Relaxed structures from a DFT study of these cases:
- C on O's site with added F near the interface of amorphous HfO2 on amorphous In2O3
- C on O's site near the interface of amorphous HfO2 on amorphous In2O3

They can include metastable forms and reference structures, such as a clean host or a free molecule. Learned potentials proposed many of the starting structures, and made any amorphous part.

A periodic cell (CFHf40In52O157, charge +3), relaxed in r2SCAN:
251
Lattice="11 0 0 0 11 0 0 0 26.2338" pbc="T T T"
Hf 5.449 5.549 0.186
Hf 7.719 8.232 0.163
O 5.856 9.551 0.237
O 9.521 7.213 0.252
O 1.1 0.892 0.54
O 10.923 4.645 0.513
In 9.827 0.253 0.606
O 3.812 6.552 0.559
O 7.735 0.927 0.74
In 1.752 5.769 0.651
O 2.707 3.748 0.967
O 2.804 9.743 1.1
In 0.779 2.92 1.343
In 5.73 0.433 1.35
In 4.339 8.385 1.399
O 3.796 1.356 1.568
O 8.678 9.424 1.634
O 6.519 7.44 1.74
O 9.939 2.011 1.852
In 10.668 8.385 1.851
In 7.97 2.883 1.981
O 5.552 4.729 1.999
O 1.45 7.365 2.128
In 2.147 0.213 2.408
O 6.121 2.124 2.611
In 4.199 3.173 2.626
O 1.095 4.879 2.926
O 8.24 4.706 3.09
O 0.18 10.278 3.052
In 7.382 9.124 3.211
O 5.585 10.244 3.196
O 1.416 2.016 3.276
In 6.487 5.972 3.37
O 4.199 7.581 3.387
In 10.166 5.365 3.517
O 9.902 7.462 3.649
In 2.367 6.512 3.775
In 10.344 1.428 3.858
O 8.306 1.954 4.06
O 3.536 4.557 4.187
In 6.394 0.968 4.474
O 6.995 7.609 4.526
O 2.665 10.588 4.488
O 4.388 2.042 4.559
O 10.45 3.462 4.661
In 1.585 3.661 4.652
In 4.279 9.106 4.824
In 0.781 9.595 4.95
O 7.854 10.361 4.87
In 8.344 3.624 5.392
O 6.482 5.012 5.353
O 2.225 8.093 5.361
In 8.828 7.527 5.512
O 10.758 0.487 5.694
In 4.881 3.717 5.746
O 9.299 5.538 5.718
O 1.35 5.591 5.661
In 3.24 0.989 5.963
O 6.721 2.393 6.156
O 5.069 10.704 6.16
O 10.263 8.873 6.306
O 1.785 2.613 6.499
O 4.706 7.873 6.562
In 8.946 10.629 6.56
In 2.819 6.706 6.899
In 6.112 6.31 7.049
In 10.799 5.04 7.079
O 4.268 5.149 7.218
O 7.638 7.83 7.23
O 9.623 3.147 7.345
O 4.193 2.327 7.405
In 0.205 1.636 7.518
F 2.059 10.958 7.512
In 5.992 1.331 7.772
In 5.724 9.291 7.879
O 7.398 10.742 8.039
O 1.701 5.349 8.243
In 10.797 8.771 8.346
O 10.143 10.983 8.335
In 2.948 3.665 8.423
O 10.231 6.626 8.459
O 7.298 5.129 8.579
O 2.812 8.176 8.621
O 4.726 10.962 8.96
O 5.919 7.619 9.141
C 1.841 8.768 9.099
In 8.135 7.093 9.185
O 1.492 2.084 9.299
In 8.632 3.399 9.276
O 6.609 2.357 9.515
In 2.794 0.477 9.559
O 10.529 4.119 9.721
O 9.333 8.825 9.782
In 0.671 5.805 9.961
In 8.569 10.787 10.001
In 5.99 4.437 10.136
O 1.979 9.57 10.145
O 3.987 4.083 10.155
O 9.298 1.746 10.577
In 5.611 0.815 10.817
O 6.632 9.98 10.843
In 0.305 2.748 11.11
O 7.838 4.221 11.216
In 5.605 7.926 11.204
O 7.854 7.215 11.272
O 3.471 7.288 11.321
O 3.63 1.037 11.353
O 0.382 7.162 11.435
O 1.586 4.677 11.571
O 5.693 5.801 11.717
In 9.581 8.22 11.92
In 3.635 5.291 11.999
O 8.989 10.261 12.097
In 1.971 8.361 12.189
In 8.266 2.572 12.41
O 6.693 1.22 12.486
O 1.026 1.602 12.761
O 10.193 3.623 12.79
In 7.617 5.74 12.8
In 3.069 2.136 13.044
O 4.421 3.641 13.137
In 0.166 5.43 13.081
O 5.819 8.626 13.184
In 7.088 10.265 13.188
O 0.219 8.999 13.29
O 9.467 6.706 13.459
O 3.189 9.068 13.648
In 10.229 10.794 13.675
O 9.256 1.589 14.012
O 7.225 3.567 14.134
O 3.976 6.053 14.182
O 1.498 4.013 14.279
O 3.681 0.974 14.625
Hf 0.135 2.608 14.608
O 6.635 6.079 14.602
O 0.845 6.515 14.719
O 8.854 9.332 14.67
Hf 5.372 4.328 14.836
Hf 4.592 8.059 14.798
In 2.278 10.429 14.915
O 6.915 0.333 15.12
O 0.513 0.522 15.162
Hf 10.475 7.989 15.238
Hf 7.945 2.224 15.603
O 9.694 3.642 15.622
Hf 2.438 5.514 15.562
O 6.284 8.474 15.835
O 1.227 8.83 15.762
O 3.581 3.852 15.924
O 3.918 9.734 16.14
Hf 4.95 0.624 16.228
O 5.914 2.612 16.222
O 9.25 6.523 16.282
O 3.385 7.18 16.369
Hf 7.179 6.828 16.487
Hf 8.077 10.066 16.515
O 9.149 0.829 16.557
O 0.9 2.43 16.595
O 5.716 5.351 16.733
O 10.053 9.354 16.921
Hf 9.417 4.712 17.3
Hf 0.1 0.761 17.437
O 1.732 5.056 17.384
Hf 2.313 8.517 17.444
O 8.054 3.217 17.462
O 6.291 10.747 17.491
O 3.666 1.182 17.626
Hf 2.571 3.115 17.664
O 7.838 8.356 17.791
O 1.555 10.416 17.875
Hf 6.265 3.982 18.029
O 0.675 7.484 18.129
O 7.683 5.602 18.255
O 4.411 3.449 18.545
O 10.619 4.448 18.802
Hf 9.944 8.615 18.845
O 8.5 10.378 18.809
O 10.079 1.575 19.032
O 1.497 1.671 18.955
Hf 6.581 9.676 19.143
O 3.176 9.038 19.261
Hf 2.939 0.154 19.393
Hf 1.22 5.827 19.387
O 5.839 7.84 19.414
O 2.14 3.89 19.642
O 3.163 6.272 19.57
O 9.085 7.172 19.905
O 4.982 10.748 19.886
Hf 0.247 2.932 20.146
O 6.14 4.484 20.084
Hf 7.16 6.409 20.228
O 10.528 9.909 20.248
Hf 8.947 0.609 20.422
Hf 4.096 3.678 20.516
O 7.215 1.807 20.571
Hf 4.044 7.64 20.56
O 0.531 7.424 20.655
O 3.668 1.711 20.787
O 7.2 10.248 21.049
O 0.304 4.917 21.192
O 1.945 10.75 21.216
O 9.59 2.496 21.337
O 8.434 5.142 21.31
Hf 5.635 0.788 21.524
O 5.506 6.634 21.579
Hf 0.875 9.095 21.738
Hf 7.471 3.483 21.825
Hf 9.913 6.535 21.842
O 1.09 2.468 22.007
O 3.214 4.747 21.971
O 7.819 7.617 21.97
O 5.386 2.863 22.135
O 2.806 8.019 22.094
O 9.348 0.13 22.361
O 10.035 8.532 22.633
O 4.275 10.905 22.701
Hf 2.494 1.065 22.81
Hf 8.067 9.569 22.871
Hf 1.33 4.453 23.034
O 6.505 4.754 23.238
Hf 10.255 1.785 23.281
O 0.593 6.44 23.259
Hf 6.605 6.768 23.411
O 6.795 0.32 23.483
O 8.248 2.766 23.493
Hf 4.466 4.4 23.58
O 6.224 8.802 23.697
O 0.841 0.583 23.828
O 3.001 2.838 23.795
O 1.188 9.022 23.826
O 9.114 6.314 23.889
O 10.783 3.654 24.052
O 4.67 6.394 24.132
Hf 2.671 7.311 24.064
O 2.53 5.244 24.487
Hf 5.066 10.318 24.512
Hf 10.49 7.891 24.675
O 3.176 0.445 24.836
O 8.641 9.083 24.791
O 3.558 8.926 24.933
O 9.372 1.111 25.003
Hf 7.455 1.789 25.076
In 9.41 4.777 25.315
O 5.504 1.161 25.541
O 4.967 3.873 25.491
O 6.924 6.58 25.503
Hf 1.803 10.126 25.523
O 1.281 7.374 25.619
In 3.533 2.266 25.841
O 7.883 3.593 26.152
O 10.912 9.539 26.229

A periodic cell (CFHf40In52O157, charge +3), relaxed in r2SCAN:
251
Lattice="11 0 0 0 11 0 0 0 26.2338" pbc="T T T"
O 7.806 3.732 0.014
O 10.907 9.497 0.014
O 9.585 7.124 0.225
Hf 7.76 8.105 0.211
Hf 5.832 5.344 0.336
O 5.865 9.392 0.334
In 1.909 5.633 0.414
O 4.072 6.271 0.449
O 0.04 4.571 0.484
In 9.839 0.23 0.6
O 1.1 0.837 0.576
O 7.756 0.9 0.739
O 2.781 3.65 0.993
In 4.165 8.2 1.123
O 2.759 9.687 1.079
In 5.771 0.283 1.415
In 0.836 2.882 1.418
O 3.844 1.251 1.612
O 6.81 6.948 1.605
O 8.726 9.343 1.662
In 10.815 8.281 1.847
O 9.973 1.967 1.878
O 1.632 7.199 1.928
In 7.994 2.834 2.045
O 5.675 4.514 2.147
In 2.193 0.136 2.44
O 6.172 1.966 2.643
In 4.26 3.03 2.713
O 1.158 4.735 2.969
O 4.376 7.416 3.149
O 0.296 10.159 3.124
O 8.355 4.609 3.195
O 1.476 1.924 3.325
In 7.574 9.145 3.328
In 6.596 5.883 3.434
O 5.718 10.168 3.353
In 10.28 5.278 3.633
In 2.515 6.34 3.584
O 10.068 7.379 3.653
In 10.384 1.347 3.875
O 8.36 1.913 4.07
O 3.6 4.442 4.255
O 2.903 10.488 4.44
In 6.514 0.94 4.521
O 7.168 7.554 4.507
In 4.346 8.894 4.637
O 4.516 1.934 4.685
O 10.521 3.342 4.739
In 1.646 3.552 4.729
In 0.987 9.566 5.048
O 7.932 10.35 4.994
O 2.33 7.887 5.086
In 8.436 3.572 5.435
O 6.551 4.966 5.401
In 9.024 7.481 5.542
O 10.723 0.484 5.722
O 1.309 5.455 5.686
O 9.392 5.475 5.777
In 4.99 3.625 5.855
In 3.376 0.842 6.073
O 6.825 2.359 6.213
O 4.685 7.745 6.41
O 10.447 8.846 6.366
O 1.958 2.474 6.542
O 5.134 10.675 6.635
In 2.857 6.468 6.719
In 9.069 10.521 6.671
F 1.903 10.55 6.919
In 6.203 6.349 7.025
In 10.836 5.016 7.221
O 7.801 7.773 7.194
O 4.371 5.049 7.271
O 9.692 3.112 7.438
In 0.288 1.629 7.473
O 4.32 2.154 7.582
In 6.189 1.227 7.822
O 2.133 7.984 8.134
In 5.056 9.145 8.1
O 7.779 10.978 8.244
O 1.771 5.16 8.259
In 0.085 8.833 8.43
O 10.509 10.936 8.424
In 3.014 3.486 8.514
O 10.433 6.76 8.453
O 7.391 5.143 8.585
C 2.855 8.935 8.655
O 5.877 7.447 9.021
In 8.238 7.179 9.132
In 8.61 3.474 9.303
O 1.41 2.142 9.362
O 2.155 9.723 9.355
O 6.532 2.39 9.57
O 10.414 4.429 9.764
O 9.479 8.867 9.762
In 0.874 5.953 9.931
In 5.943 4.586 10.048
O 5.429 10.079 10.027
In 8.994 10.916 9.979
O 3.969 4.178 10.198
In 1.965 0.549 10.597
O 9.369 1.889 10.623
In 5.491 0.979 10.874
In 0.233 3.061 11.09
In 5.427 8.065 11.063
O 3.264 7.426 11.16
O 7.735 7.417 11.159
O 7.707 4.248 11.259
O 0.711 10.225 11.436
O 3.596 1.335 11.479
O 0.322 7.164 11.472
O 1.566 4.775 11.607
O 5.602 5.986 11.615
In 9.533 8.235 11.902
In 3.598 5.433 11.981
O 8.844 10.247 12.041
In 1.785 8.52 12.165
O 6.798 1.014 12.38
In 8.196 2.598 12.442
O 1.035 1.722 12.551
In 7.482 5.885 12.678
O 10.139 3.69 12.844
O 4.489 3.783 13.114
In 0.059 5.53 13.074
O 5.757 8.77 13.052
In 10.549 10.961 13.123
In 2.984 2.431 13.254
O 9.306 6.681 13.363
In 7.197 10.222 13.444
O 10.957 8.895 13.47
O 3.096 9.155 13.592
O 9.26 1.528 13.943
O 3.82 6.179 14.069
O 7.18 3.499 14.154
O 1.535 3.935 14.226
O 6.544 6.09 14.53
Hf 0.049 2.618 14.596
O 3.673 1.085 14.656
Hf 4.501 8.11 14.702
Hf 5.391 4.341 14.849
O 0.698 6.458 14.807
O 8.647 9.236 14.811
O 0.499 0.561 14.935
In 2.272 10.518 14.925
O 6.894 0.419 15.19
Hf 10.426 8.101 15.288
Hf 2.39 5.553 15.522
Hf 7.936 2.253 15.626
O 9.668 3.653 15.632
O 1.23 8.881 15.742
O 6.141 8.483 15.782
O 3.563 3.902 15.885
O 3.882 9.791 16.114
Hf 4.933 0.66 16.252
O 5.898 2.658 16.264
O 9.182 6.546 16.254
O 3.356 7.206 16.312
Hf 7.132 6.909 16.431
O 9.17 0.906 16.573
O 0.895 2.386 16.556
Hf 8.097 10.148 16.57
O 5.707 5.404 16.711
O 10.09 9.492 16.972
Hf 9.375 4.774 17.289
O 1.704 5.065 17.353
Hf 2.305 8.549 17.403
Hf 0.068 0.775 17.467
O 8.032 3.265 17.472
O 6.27 10.776 17.522
O 3.672 1.229 17.659
Hf 2.544 3.147 17.651
O 7.829 8.414 17.732
O 1.562 10.46 17.856
Hf 6.239 4.034 18.018
O 0.648 7.51 18.062
O 7.648 5.658 18.241
O 4.373 3.526 18.529
O 10.591 4.481 18.778
O 8.495 10.406 18.847
Hf 9.978 8.652 18.875
O 1.481 1.712 18.953
O 10.069 1.595 19.058
O 3.177 9.1 19.202
Hf 6.58 9.703 19.162
Hf 1.192 5.857 19.339
O 5.836 7.869 19.332
Hf 2.933 0.194 19.389
O 3.117 6.343 19.492
O 2.12 3.931 19.628
O 9.03 7.254 19.903
O 4.974 10.749 19.927
Hf 0.229 2.97 20.144
O 6.136 4.483 20.082
Hf 7.146 6.426 20.203
O 10.541 9.972 20.254
Hf 8.937 0.635 20.463
Hf 4.096 3.694 20.516
Hf 4.028 7.7 20.469
O 7.212 1.83 20.605
O 0.468 7.486 20.564
O 3.679 1.735 20.782
O 7.201 10.272 21.085
O 0.284 4.948 21.166
O 1.94 10.796 21.217
O 8.441 5.162 21.266
O 9.582 2.525 21.364
Hf 5.636 0.812 21.545
O 5.481 6.685 21.456
Hf 0.873 9.13 21.713
Hf 7.461 3.526 21.841
Hf 9.904 6.559 21.825
O 1.094 2.502 21.997
O 3.205 4.746 21.963
O 7.811 7.613 22.009
O 2.791 8.117 21.994
O 5.381 2.882 22.154
O 9.346 0.155 22.401
O 10.037 8.551 22.619
O 4.275 10.943 22.738
Hf 2.481 1.095 22.827
Hf 8.083 9.574 22.902
Hf 1.332 4.472 22.992
O 0.727 6.515 23.126
O 6.465 4.831 23.174
Hf 10.243 1.835 23.306
Hf 6.438 6.852 23.341
O 6.804 0.373 23.542
O 8.218 2.832 23.541
Hf 4.458 4.413 23.606
O 6.187 8.881 23.642
O 3.022 2.839 23.81
O 1.195 9.088 23.797
O 0.83 0.647 23.858
O 9.32 6.284 23.885
O 4.522 6.474 23.858
Hf 2.634 7.34 23.943
O 10.79 3.7 24.03
O 2.513 5.237 24.498
Hf 5.051 10.329 24.524
Hf 10.511 7.888 24.654
O 8.636 9.03 24.804
O 3.172 0.446 24.857
O 9.365 1.186 25.039
O 3.561 8.898 24.964
Hf 7.428 1.803 25.098
O 6.907 6.593 25.342
In 9.467 4.809 25.383
O 5.083 3.819 25.457
Hf 1.779 10.145 25.527
O 5.517 1.081 25.627
O 1.312 7.365 25.556
In 3.614 2.237 25.872

A periodic cell (CFHf40In52O157, charge +3), relaxed in r2SCAN:
251
Lattice="11 0 0 0 11 0 0 0 26.2338" pbc="T T T"
O 7.807 3.72 0.005
O 10.909 9.502 0.02
O 9.576 7.133 0.238
Hf 7.758 8.113 0.208
Hf 5.801 5.366 0.328
O 5.853 9.406 0.336
O 0.025 4.59 0.503
In 1.903 5.653 0.462
O 4.051 6.299 0.468
In 9.834 0.232 0.603
O 1.096 0.842 0.579
O 7.75 0.904 0.742
O 2.774 3.659 0.991
O 2.769 9.703 1.084
In 4.171 8.214 1.186
In 5.764 0.297 1.412
In 0.831 2.884 1.397
O 3.839 1.264 1.611
O 6.766 6.996 1.613
O 8.731 9.359 1.655
O 9.964 1.983 1.869
In 10.823 8.311 1.86
In 7.984 2.849 2.037
O 1.644 7.239 1.975
O 5.681 4.528 2.135
In 2.191 0.149 2.449
O 6.169 1.98 2.646
In 4.256 3.046 2.699
O 1.161 4.778 2.966
O 0.304 10.176 3.139
O 8.343 4.631 3.186
O 4.356 7.44 3.21
O 1.469 1.952 3.317
In 7.566 9.16 3.308
O 5.715 10.182 3.347
In 6.576 5.909 3.429
In 10.265 5.312 3.589
In 2.482 6.39 3.67
O 10.084 7.409 3.666
In 10.387 1.389 3.865
O 8.362 1.931 4.074
O 3.607 4.449 4.231
In 6.508 0.951 4.524
O 7.2 7.566 4.492
O 2.894 10.517 4.465
O 4.507 1.935 4.68
O 10.522 3.398 4.732
In 1.652 3.587 4.713
In 4.371 8.941 4.694
O 7.924 10.351 4.992
In 0.983 9.615 5.083
O 2.359 7.96 5.202
In 8.436 3.608 5.42
O 6.547 4.969 5.383
In 9.014 7.531 5.556
O 10.737 0.516 5.701
O 1.383 5.517 5.673
In 4.963 3.642 5.818
O 9.376 5.525 5.781
In 3.38 0.856 6.095
O 6.833 2.393 6.202
O 4.84 7.807 6.413
O 10.438 8.871 6.393
O 1.951 2.535 6.543
In 9.086 10.559 6.645
O 5.183 10.7 6.588
In 2.899 6.573 6.804
In 6.194 6.279 7.04
F 1.861 10.672 6.979
In 10.864 5.05 7.166
O 4.353 5.063 7.248
O 7.728 7.858 7.221
O 9.705 3.148 7.418
In 0.29 1.651 7.468
O 4.309 2.189 7.559
In 6.173 1.29 7.797
In 5.828 9.166 7.936
O 7.61 10.794 8.157
O 1.766 5.224 8.254
O 10.361 0.013 8.4
O 10.418 6.756 8.433
O 2.973 8.033 8.37
In 2.99 3.515 8.487
In 0.072 8.878 8.501
O 7.393 5.088 8.561
C 2.264 8.962 8.83
O 5.934 7.367 9.029
In 8.272 7.093 9.135
O 1.394 2.161 9.34
In 8.626 3.453 9.294
O 2.841 9.943 9.387
O 6.545 2.325 9.581
O 9.394 8.863 9.725
O 10.396 4.427 9.792
In 0.852 5.941 9.94
O 5.695 9.972 9.99
In 8.841 10.883 9.956
In 5.947 4.546 10.065
O 3.966 4.161 10.174
In 1.949 0.522 10.527
O 9.33 1.845 10.601
In 5.473 0.858 10.849
In 5.378 8.022 11.017
In 0.22 3.035 11.081
O 7.776 7.33 11.158
O 3.253 7.377 11.225
O 7.707 4.214 11.251
O 0.697 10.14 11.302
O 3.593 1.27 11.452
O 0.299 7.137 11.48
O 1.558 4.745 11.599
O 5.599 5.952 11.616
In 9.523 8.22 11.893
In 3.594 5.388 11.987
O 8.826 10.225 12.027
In 1.771 8.5 12.167
O 6.769 0.967 12.367
In 8.166 2.551 12.428
O 1.029 1.655 12.48
In 7.492 5.856 12.684
O 10.131 3.654 12.837
O 5.738 8.726 13.027
In 10.562 10.961 13.039
O 4.473 3.738 13.107
In 0.047 5.497 13.068
In 2.98 2.368 13.22
O 9.316 6.679 13.393
O 10.954 8.908 13.448
In 7.178 10.178 13.438
O 3.079 9.133 13.599
O 9.246 1.499 13.924
O 7.162 3.463 14.139
O 3.853 6.12 14.094
O 1.53 3.88 14.211
O 6.569 6.046 14.534
O 3.665 1.051 14.648
Hf 0.03 2.587 14.594
Hf 4.486 8.079 14.688
Hf 5.373 4.319 14.84
O 0.71 6.439 14.782
O 8.621 9.192 14.808
O 0.495 0.544 14.877
In 2.253 10.492 14.934
O 6.884 0.391 15.182
Hf 10.409 8.074 15.26
Hf 2.382 5.52 15.522
Hf 7.92 2.229 15.615
O 9.659 3.629 15.63
O 1.206 8.854 15.741
O 6.117 8.448 15.771
O 3.551 3.87 15.891
O 3.865 9.767 16.122
Hf 4.92 0.636 16.247
O 5.885 2.635 16.258
O 9.186 6.525 16.261
O 3.33 7.182 16.302
Hf 7.127 6.885 16.423
O 9.165 0.885 16.563
O 0.881 2.346 16.556
Hf 8.089 10.126 16.562
O 5.692 5.385 16.705
O 10.074 9.464 16.964
Hf 9.366 4.751 17.29
O 1.686 5.038 17.349
Hf 2.294 8.532 17.398
Hf 0.049 0.754 17.483
O 8.016 3.245 17.463
O 6.262 10.755 17.516
O 3.659 1.206 17.656
Hf 2.533 3.121 17.65
O 7.81 8.397 17.728
O 1.551 10.443 17.852
Hf 6.224 4.016 18.011
O 0.645 7.491 18.075
O 7.637 5.638 18.236
O 4.361 3.503 18.529
O 10.579 4.465 18.786
O 8.489 10.39 18.844
Hf 9.97 8.633 18.869
O 1.468 1.69 18.961
O 10.054 1.587 19.061
O 3.161 9.078 19.207
Hf 6.572 9.687 19.159
Hf 1.184 5.84 19.345
O 5.825 7.856 19.341
Hf 2.922 0.173 19.39
O 3.113 6.317 19.5
O 2.109 3.912 19.629
O 9.024 7.235 19.901
O 4.965 10.736 19.923
O 6.124 4.471 20.077
Hf 0.221 2.957 20.15
Hf 7.138 6.411 20.199
O 10.538 9.954 20.247
Hf 8.925 0.621 20.463
Hf 4.085 3.683 20.515
Hf 4.018 7.679 20.476
O 7.204 1.818 20.606
O 0.464 7.465 20.576
O 3.671 1.722 20.783
O 7.193 10.262 21.083
O 0.277 4.934 21.176
O 1.935 10.78 21.223
O 8.428 5.153 21.272
O 9.574 2.512 21.366
Hf 5.625 0.8 21.541
O 5.476 6.667 21.464
Hf 0.867 9.114 21.717
Hf 7.452 3.514 21.843
Hf 9.897 6.548 21.83
O 1.085 2.49 22.004
O 3.196 4.738 21.966
O 7.805 7.607 22.007
O 2.784 8.098 22.005
O 5.372 2.873 22.153
O 9.343 0.142 22.398
O 10.031 8.54 22.621
O 4.272 10.933 22.74
Hf 2.478 1.085 22.828
Hf 8.075 9.566 22.902
Hf 1.327 4.464 23.006
O 0.715 6.503 23.145
O 6.461 4.817 23.184
Hf 10.241 1.823 23.304
Hf 6.441 6.84 23.343
O 6.802 0.361 23.543
O 8.216 2.822 23.539
Hf 4.45 4.41 23.606
O 6.186 8.868 23.654
O 3.013 2.836 23.811
O 1.186 9.073 23.804
O 0.827 0.633 23.861
O 9.306 6.279 23.891
O 4.526 6.467 23.875
O 10.787 3.685 24.044
Hf 2.631 7.33 23.961
O 2.508 5.233 24.51
Hf 5.047 10.321 24.531
Hf 10.507 7.881 24.662
O 8.637 9.032 24.805
O 3.169 0.447 24.858
O 9.361 1.172 25.036
O 3.551 8.901 24.959
Hf 7.427 1.795 25.095
In 9.461 4.8 25.381
O 6.912 6.591 25.35
O 5.064 3.832 25.467
Hf 1.781 10.14 25.527
O 5.511 1.089 25.622
O 1.307 7.362 25.577
In 3.604 2.241 25.868

A periodic cell (CFHf40In52O157, charge +4, net moment 1 μB), relaxed in r2SCAN:
251
Lattice="11 0 0 0 11 0 0 0 26.2338" pbc="T T T"
O 10.904 9.483 0.028
Hf 7.752 8.137 0.182
Hf 5.654 5.416 0.296
O 9.546 7.157 0.285
O 5.863 9.485 0.286
O 10.991 4.563 0.519
In 1.878 5.609 0.455
O 3.943 6.369 0.549
In 9.8 0.2 0.569
O 1.121 0.779 0.567
O 7.743 0.903 0.72
O 2.745 3.636 0.98
O 2.712 9.537 1.186
In 0.807 2.795 1.261
In 4.366 8.261 1.286
In 5.779 0.347 1.384
O 3.834 1.242 1.593
O 6.582 7.223 1.667
O 8.688 9.393 1.659
O 9.955 1.948 1.819
In 10.695 8.395 1.891
In 7.998 2.883 1.992
O 5.639 4.596 2.102
O 1.51 7.22 2.056
In 2.196 0.141 2.443
O 6.167 2.042 2.606
In 4.238 3.058 2.671
O 1.195 5.066 2.907
O 8.329 4.713 3.061
O 0.28 10.222 3.139
O 1.475 2.031 3.238
O 4.315 7.527 3.313
In 7.487 9.143 3.296
O 5.673 10.215 3.312
In 6.576 5.933 3.406
In 10.226 5.375 3.529
O 10.034 7.462 3.673
In 10.391 1.42 3.819
In 2.541 6.474 3.802
O 8.369 2.011 4.043
O 3.597 4.462 4.205
In 6.518 0.999 4.474
O 7.183 7.563 4.516
O 2.846 10.571 4.464
O 4.509 1.953 4.65
O 10.542 3.477 4.578
In 1.647 3.642 4.669
In 4.363 9.043 4.801
O 7.901 10.394 4.942
In 0.945 9.669 5.099
O 2.338 8.041 5.293
In 8.455 3.626 5.437
O 6.567 4.959 5.356
In 9 7.548 5.575
O 10.701 0.573 5.672
O 1.426 5.547 5.671
O 9.405 5.54 5.75
In 4.968 3.651 5.797
In 3.348 0.905 6.074
O 6.833 2.378 6.188
O 4.827 7.783 6.442
O 10.401 8.918 6.39
O 1.927 2.582 6.501
O 5.107 10.645 6.543
In 9.047 10.601 6.616
In 2.918 6.601 6.867
In 6.206 6.27 7.033
F 1.81 10.749 6.979
O 4.367 5.053 7.239
In 10.877 5.084 7.172
O 7.713 7.854 7.227
O 9.705 3.174 7.352
In 0.293 1.664 7.462
O 4.292 2.185 7.535
In 6.144 1.278 7.775
In 5.79 9.157 7.965
O 7.562 10.777 8.133
O 1.783 5.253 8.255
O 10.309 0.046 8.372
O 10.428 6.789 8.422
O 2.976 8.075 8.405
In 2.993 3.527 8.483
O 7.401 5.093 8.543
In 0.058 8.92 8.499
C 2.257 9.017 8.826
O 5.93 7.354 9.047
In 8.268 7.105 9.14
O 1.396 2.175 9.318
In 8.623 3.456 9.268
O 2.83 10.015 9.352
O 6.537 2.326 9.551
O 10.416 4.423 9.718
O 9.38 8.882 9.718
In 0.854 5.961 9.94
In 8.805 10.895 9.947
O 5.679 9.973 9.998
In 5.952 4.565 10.059
O 3.972 4.173 10.164
In 1.939 0.551 10.543
O 9.322 1.858 10.574
In 5.464 0.874 10.842
In 5.373 8.018 11.034
In 0.211 3.054 11.062
O 7.718 4.223 11.232
O 7.784 7.328 11.162
O 3.247 7.372 11.225
O 0.699 10.14 11.289
O 3.592 1.291 11.453
O 0.291 7.143 11.48
O 1.552 4.751 11.586
O 5.602 5.95 11.628
In 9.521 8.231 11.896
In 3.593 5.385 11.99
O 8.825 10.235 12.019
In 1.77 8.503 12.167
O 6.777 0.97 12.344
In 8.165 2.56 12.417
O 1.022 1.662 12.454
In 7.5 5.855 12.689
O 10.127 3.664 12.818
O 5.739 8.726 13.034
In 10.564 10.968 13.028
O 4.469 3.737 13.105
In 0.051 5.502 13.07
In 2.974 2.37 13.23
O 9.322 6.688 13.401
O 10.956 8.917 13.445
In 7.177 10.186 13.429
O 3.079 9.124 13.601
O 9.247 1.506 13.914
O 7.16 3.462 14.13
O 3.857 6.116 14.101
O 1.527 3.88 14.202
O 6.576 6.042 14.538
O 3.66 1.043 14.647
Hf 0.025 2.591 14.589
Hf 4.487 8.078 14.697
Hf 5.373 4.317 14.837
O 0.712 6.435 14.785
O 8.616 9.191 14.799
O 0.5 0.55 14.865
In 2.249 10.482 14.935
O 6.881 0.39 15.175
Hf 10.402 8.069 15.249
Hf 2.384 5.52 15.528
Hf 7.92 2.228 15.609
O 9.658 3.631 15.626
O 1.199 8.844 15.745
O 6.122 8.443 15.781
O 3.546 3.862 15.888
O 3.864 9.761 16.124
Hf 4.918 0.633 16.244
O 5.886 2.633 16.254
O 9.189 6.522 16.27
O 3.331 7.178 16.311
Hf 7.128 6.874 16.423
O 9.162 0.876 16.552
O 0.876 2.348 16.552
Hf 8.083 10.118 16.553
O 5.692 5.379 16.706
O 10.067 9.452 16.956
Hf 9.37 4.745 17.294
O 1.696 5.038 17.361
Hf 2.289 8.527 17.402
Hf 0.049 0.748 17.469
O 8.02 3.24 17.46
O 6.259 10.745 17.51
Hf 2.534 3.112 17.645
O 3.659 1.201 17.656
O 7.807 8.386 17.74
O 1.554 10.437 17.846
Hf 6.226 4.009 18.01
O 0.649 7.489 18.108
O 7.638 5.63 18.242
O 4.36 3.501 18.527
O 10.584 4.457 18.794
O 8.484 10.381 18.838
Hf 9.951 8.623 18.857
O 1.467 1.679 18.956
O 10.055 1.569 19.053
O 3.148 9.049 19.226
Hf 6.567 9.673 19.15
Hf 2.918 0.159 19.383
Hf 1.191 5.83 19.359
O 5.824 7.839 19.372
O 2.106 3.895 19.636
O 3.13 6.273 19.552
O 9.044 7.206 19.907
O 4.958 10.723 19.911
Hf 0.221 2.941 20.142
O 6.125 4.466 20.081
Hf 7.142 6.4 20.203
O 10.533 9.92 20.251
Hf 8.923 0.606 20.451
Hf 4.074 3.684 20.506
Hf 4.021 7.661 20.503
O 7.201 1.802 20.599
O 0.491 7.433 20.626
O 3.672 1.714 20.773
O 7.184 10.243 21.076
O 0.277 4.918 21.194
O 1.938 10.757 21.222
O 8.424 5.143 21.293
O 9.576 2.494 21.353
Hf 5.613 0.791 21.521
O 5.484 6.646 21.51
Hf 0.867 9.096 21.731
Hf 7.452 3.496 21.832
Hf 9.901 6.535 21.837
O 1.086 2.471 22.006
O 3.194 4.726 21.987
O 7.814 7.597 22.007
O 2.796 8.063 22.049
O 5.371 2.865 22.149
O 9.34 0.121 22.384
O 10.038 8.522 22.645
O 4.271 10.923 22.735
Hf 2.471 1.055 22.825
Hf 8.07 9.553 22.89
Hf 1.325 4.445 23.011
O 6.479 4.777 23.221
O 0.682 6.466 23.208
Hf 10.251 1.792 23.28
Hf 6.484 6.799 23.361
O 6.805 0.327 23.533
O 8.236 2.801 23.518
Hf 4.461 4.377 23.594
O 6.201 8.827 23.682
O 0.825 0.591 23.837
O 3.021 2.801 23.817
O 1.191 9.026 23.834
O 9.255 6.275 23.915
O 4.566 6.419 23.965
Hf 2.653 7.301 23.996
O 10.8 3.645 24.062
O 2.504 5.208 24.526
Hf 5.058 10.31 24.519
Hf 10.506 7.854 24.678
O 8.645 9.039 24.811
O 3.161 0.389 24.883
O 9.371 1.146 25.014
O 3.569 8.875 24.974
Hf 7.438 1.778 25.066
In 9.439 4.742 25.342
O 6.906 6.573 25.416
O 5.009 3.85 25.495
O 5.504 1.12 25.581
O 1.312 7.352 25.628
Hf 1.813 10.049 25.559
In 3.597 2.209 25.849
O 7.825 3.658 26.193
